Relaxed structures from a DFT study of the aqueous cleavage of the Si-N bond of Si(NH2)2F-NHSiH3 (a cluster model of silicon nitride) by H2PO4⁻; 3 further explicit waters

They can include metastable forms and fragments. Learned potentials proposed many of the starting structures.

The reactants' complex (1 F, 16 H, 3 N, 7 O, 1 P and 2 Si atoms, charge -1, singlet), relaxed in B3LYP-D4 in a continuum of water:
30
pbc="F F F"
N -1.286 0.041 1.894
Si 0.182 0.901 2.076
N 1.468 -0.2 1.789
F 0.117 1.413 3.621
N 0.462 2.273 1.102
Si 1.581 2.593 -0.186
O -1.139 -0.758 -0.92
P -0.076 -1.774 -1.261
O 1.356 -1.225 -0.789
O -0.321 -3.105 -0.406
O 0.07 -2.192 -2.695
O -1.686 1.379 -2.446
O -0.923 -2.725 2.16
O -0.957 -0.412 -4.546
H -1.524 -0.173 0.917
H -2.104 0.382 2.4
H 1.424 -1.082 2.302
H 2.423 0.159 1.836
H -0.214 3.028 1.249
H 2.822 1.817 0.041
H 1.885 4.045 -0.199
H 1.047 2.228 -1.525
H 1.377 -0.851 0.142
H -0.534 -2.955 0.564
H -1.453 0.619 -1.846
H -0.954 2.005 -2.343
H -1.052 -1.738 2.208
H -0.161 -2.91 2.73
H -0.578 -1.081 -3.926
H -1.252 0.3 -3.94

The products' complex (1 F, 16 H, 3 N, 7 O, 1 P and 2 Si atoms, charge -1, singlet), relaxed in B3LYP-D4 in a continuum of water:
30
pbc="F F F"
N -1.619 -0.523 1.649
Si -1.841 0.999 0.471
N -2.52 -0.015 -0.721
F -1.998 2.377 -0.576
N 0.342 -2.106 0.056
Si 1.677 -2.63 1.026
O -0.168 1.242 0.621
P 1.021 1.544 -0.384
O 0.588 2.936 -1.08
O 2.273 1.812 0.395
O 1.088 0.453 -1.421
O 4.4 0.136 0.258
O -2.701 1.745 1.693
O -0.404 0.51 -3.676
H -1.196 -0.251 2.54
H -2.496 -1.003 1.872
H -2.769 0.333 -1.642
H -2.569 -1.026 -0.66
H 0.524 -1.307 -0.564
H 1.209 -3.739 1.894
H 2.867 -3.114 0.271
H 2.111 -1.485 1.865
H 4.301 -0.48 0.999
H -0.162 -2.828 -0.461
H 3.604 0.723 0.313
H -1.296 0.782 -3.419
H -3.014 2.634 1.473
H -0.387 2.99 -1.167
H 0.108 0.503 -2.827
H -0.976 -1.211 1.201

An intermediate (1 F, 16 H, 3 N, 7 O, 1 P and 2 Si atoms, charge -1, singlet), relaxed in B3LYP-D4 in a continuum of water:
30
pbc="F F F"
N -1.124 -1.824 -1.102
Si -0.003 -0.841 0.139
N 1.287 0.196 1.132
F 1.264 -1.35 -0.78
N -0.499 -1.784 1.483
Si -0.173 -1.742 3.188
O -0.819 0.53 -0.277
P -0.492 2.022 -0.869
O -0.964 2.988 0.21
O 1.025 2.046 -1.077
O -1.285 2.107 -2.165
O -0.228 2.186 2.661
O -0.696 -0.2 -3.508
O 1.986 0.667 -3.151
H -0.883 -2.816 -1.195
H -1.019 -1.384 -2.038
H 0.86 0.793 1.865
H 2.068 -0.326 1.536
H -1.203 -2.49 1.262
H 1.282 -1.602 3.444
H -0.662 -3.016 3.765
H -0.854 -0.614 3.877
H 1.672 0.868 0.448
H -0.545 2.51 1.769
H -0.996 1.75 3.058
H -2.119 -1.775 -0.865
H 0.276 -0.06 -3.515
H -1.014 0.635 -3.074
H 2.214 1.313 -3.835
H 1.645 1.212 -2.383

An intermediate (1 F, 16 H, 3 N, 7 O, 1 P and 2 Si atoms, charge -1, singlet), relaxed in B3LYP-D4 in a continuum of water:
30
pbc="F F F"
N 0.613 -1.899 0.695
Si -0.559 -0.657 0.339
N 0.124 0.368 1.9
F -1.136 -1.548 -1.008
N -2.165 -0.529 0.971
Si -3.602 -1.15 0.241
O -0.052 0.587 -0.679
P 1.019 1.714 -0.972
O 1.395 1.622 -2.429
O 2.276 1.336 -0.048
O 0.512 3.045 -0.487
O 3.015 -1.145 -0.599
O -1.165 3.033 1.611
O 2.224 -0.808 -3.237
H 0.965 -2.001 1.646
H 0.417 -2.82 0.308
H -0.344 1.287 1.97
H -0.019 -0.116 2.791
H -2.313 -0.023 1.841
H -4.732 -0.782 1.138
H -3.887 -0.574 -1.099
H -3.604 -2.629 0.099
H 1.127 0.56 1.818
H 2.663 0.43 -0.259
H 2.813 -1.147 -1.565
H 2.188 -1.497 -0.17
H -0.58 3.079 0.807
H 1.919 0.112 -3.004
H -2.048 2.838 1.264
H 2.935 -0.685 -3.883

An intermediate (1 F, 16 H, 3 N, 7 O, 1 P and 2 Si atoms, charge -1, singlet), relaxed in B3LYP-D4 in a continuum of water:
30
pbc="F F F"
N 1.113 2.439 0.414
Si 0.858 1.065 -0.548
N 0.209 2.151 -2.002
F 1.993 0.47 -1.582
N 1.6 -0.103 0.845
Si 2.33 -1.67 0.343
O -0.967 -0.485 1.794
P -1.703 -0.193 0.482
O -2.407 -1.404 -0.108
O -2.591 1.04 0.572
O -0.528 0.162 -0.603
O -2.236 3.199 -0.906
O -0.556 -3.096 2.433
O -1.245 -3.781 -0.243
H 0.764 -0.289 1.452
H 1.442 2.415 1.375
H -0.674 2.63 -1.728
H 0.873 2.865 -2.316
H 2.275 0.405 1.428
H 3.66 -1.387 -0.231
H 1.427 -2.3 -0.637
H 2.466 -2.512 1.55
H -0.012 1.576 -2.822
H -2.982 3.247 -1.521
H -2.402 2.377 -0.355
H 0.835 3.376 0.135
H -0.726 -3.507 1.56
H -0.704 -2.133 2.245
H -0.452 -3.687 -0.791
H -1.661 -2.869 -0.233
